Relaxed structures from a DFT study of Al on Hf's site next to interstitial F in HfO2 (P21/c)

They can include metastable forms, forms that only their symmetry keeps from distorting, and reference structures, such as a clean host or a free molecule. Many lattices were held, and may come from another functional. Learned potentials proposed many of the starting structures, and made any amorphous part.

A supercell with the defect (1 Al, 1 F, 47 Hf and 96 O atoms, charge -1, net moment 1 μB), relaxed in HSE06:
145
Lattice="-4.2489 10.3633 -5.2169 4.2489 10.3633 5.2169 11.0918 -5.1816 -5.2374" pbc="T T T"
Al 7.782 5.448 -9.236
O 6.539 6.352 -8.054
O 6.56 3.707 -7.665
O 6.636 8.965 -7.729
F 9.051 6.887 -7.422
O 3.418 6.106 -7.072
O 8.497 11.272 -7.075
O 8.469 0.828 -7.033
Hf 5.147 4.948 -6.784
Hf 5.086 10.129 -6.765
Hf 7.296 2.339 -6.32
Hf 7.372 7.549 -6.306
Hf 2.188 7.552 -6.292
O 9.08 3.333 -6.092
O 9.041 -1.723 -6.016
O 3.893 3.502 -6.024
O -1.259 8.733 -5.955
O 3.873 8.685 -6.003
O 8.978 8.8 -5.901
O 8.126 5.591 -5.675
O 10.832 -3.876 -5.443
O 10.863 1.248 -5.355
O 5.707 6.495 -5.42
O 10.841 6.5 -5.354
O 0.627 11.619 -5.355
O 5.758 11.623 -5.355
O 10.868 11.67 -5.365
O 5.739 1.24 -5.335
O 0.597 6.467 -5.326
O 6.174 3.891 -5.095
O 1.067 9.111 -5.073
O 6.226 9.109 -5.142
O -2.189 11.953 -4.592
O 8.053 1.701 -4.417
O 2.946 6.883 -4.443
O 2.951 12.065 -4.44
O 8.074 12.086 -4.43
O 7.989 7.112 -4.279
Hf 9.845 -2.432 -4.157
Hf 9.773 2.777 -4.157
Hf 4.675 7.972 -4.163
Hf 4.637 2.818 -4.138
Hf -0.558 8.11 -4.071
Hf 9.829 8.059 -4.109
Hf -0.551 13.107 -4.125
Hf 4.65 13.176 -4.145
Hf 9.802 13.2 -4.121
Hf 6.95 5.369 -3.802
Hf 6.892 0.2 -3.692
Hf 11.993 0.219 -3.721
Hf 1.73 5.433 -3.7
Hf 11.979 5.406 -3.72
Hf 1.774 10.583 -3.696
Hf 6.894 10.585 -3.716
Hf 12.001 10.595 -3.709
Hf 6.888 15.77 -3.692
O 8.602 -0.912 -3.42
O 3.434 4.292 -3.399
O 8.604 4.253 -3.391
O 3.464 9.452 -3.395
O 8.605 9.511 -3.372
O 3.454 14.664 -3.397
O 8.583 14.676 -3.423
O -1.854 9.656 -3.318
O 5.33 6.494 -2.777
O 10.421 11.633 -2.752
O 5.325 11.696 -2.754
O 5.312 1.329 -2.738
O 10.43 1.312 -2.748
O 10.419 6.514 -2.739
O 0.171 6.564 -2.73
O 0.287 11.699 -2.748
O 5.309 16.879 -2.722
O 5.769 -1.335 -2.486
O 5.776 3.847 -2.504
O 10.916 3.839 -2.501
O 0.656 3.87 -2.519
O 5.8 9.018 -2.522
O 10.921 9.017 -2.495
O 0.541 9.085 -2.471
O 0.645 14.22 -2.477
O 5.777 14.226 -2.506
O 2.537 0.911 -1.911
O 7.624 0.877 -1.824
O 7.638 6.034 -1.847
O 2.489 6.089 -1.831
O 12.727 6.062 -1.844
O 7.621 11.246 -1.823
O 2.548 11.251 -1.819
O 2.496 16.46 -1.812
Hf 4.219 -0.2 -1.541
Hf -0.895 4.958 -1.521
Hf 4.207 4.96 -1.547
Hf 9.343 4.954 -1.533
Hf 4.234 10.133 -1.547
Hf 9.331 10.148 -1.52
Hf -1.06 10.225 -1.485
Hf -0.894 15.35 -1.517
Hf 4.211 15.351 -1.527
Hf 1.33 2.365 -1.149
Hf 6.43 2.38 -1.092
Hf 11.576 2.381 -1.088
Hf 6.454 7.517 -1.129
Hf 1.289 7.589 -1.101
Hf 11.575 7.552 -1.077
Hf 1.336 12.731 -1.112
Hf 6.452 12.752 -1.108
Hf 1.322 17.953 -1.085
O 3.017 3.482 -0.789
O 8.147 3.475 -0.79
O 13.295 3.477 -0.804
O 8.152 8.635 -0.804
O 3.013 8.667 -0.804
O 3.034 13.847 -0.809
O 4.874 6.433 -0.147
O 10.011 6.433 -0.116
O 4.883 11.626 -0.149
O 0.255 3.926 0.114
O 5.315 3.902 0.126
O 10.469 3.925 0.108
O 0.199 9.147 0.121
O 5.343 9.094 0.091
O 10.466 9.088 0.116
O 0.264 14.327 0.124
O 5.344 14.307 0.096
O 0.251 19.591 0.161
O 7.193 12.065 0.75
O 2.062 6.9 0.774
O 7.188 6.86 0.765
O 12.351 6.873 0.779
O 2.072 12.082 0.783
O 2.044 17.319 0.831
Hf 3.774 7.995 1.063
Hf 8.888 7.975 1.071
Hf 3.785 13.18 1.056
Hf 5.982 5.38 1.512
Hf 6.011 10.581 1.482
O 2.584 4.284 1.832
O 7.703 9.449 1.81
O 2.601 9.489 1.802
O 2.614 14.677 1.802
O 4.453 11.699 2.44
O 4.437 6.526 2.468
O 4.912 9.038 2.722
Hf 3.349 10.162 3.688
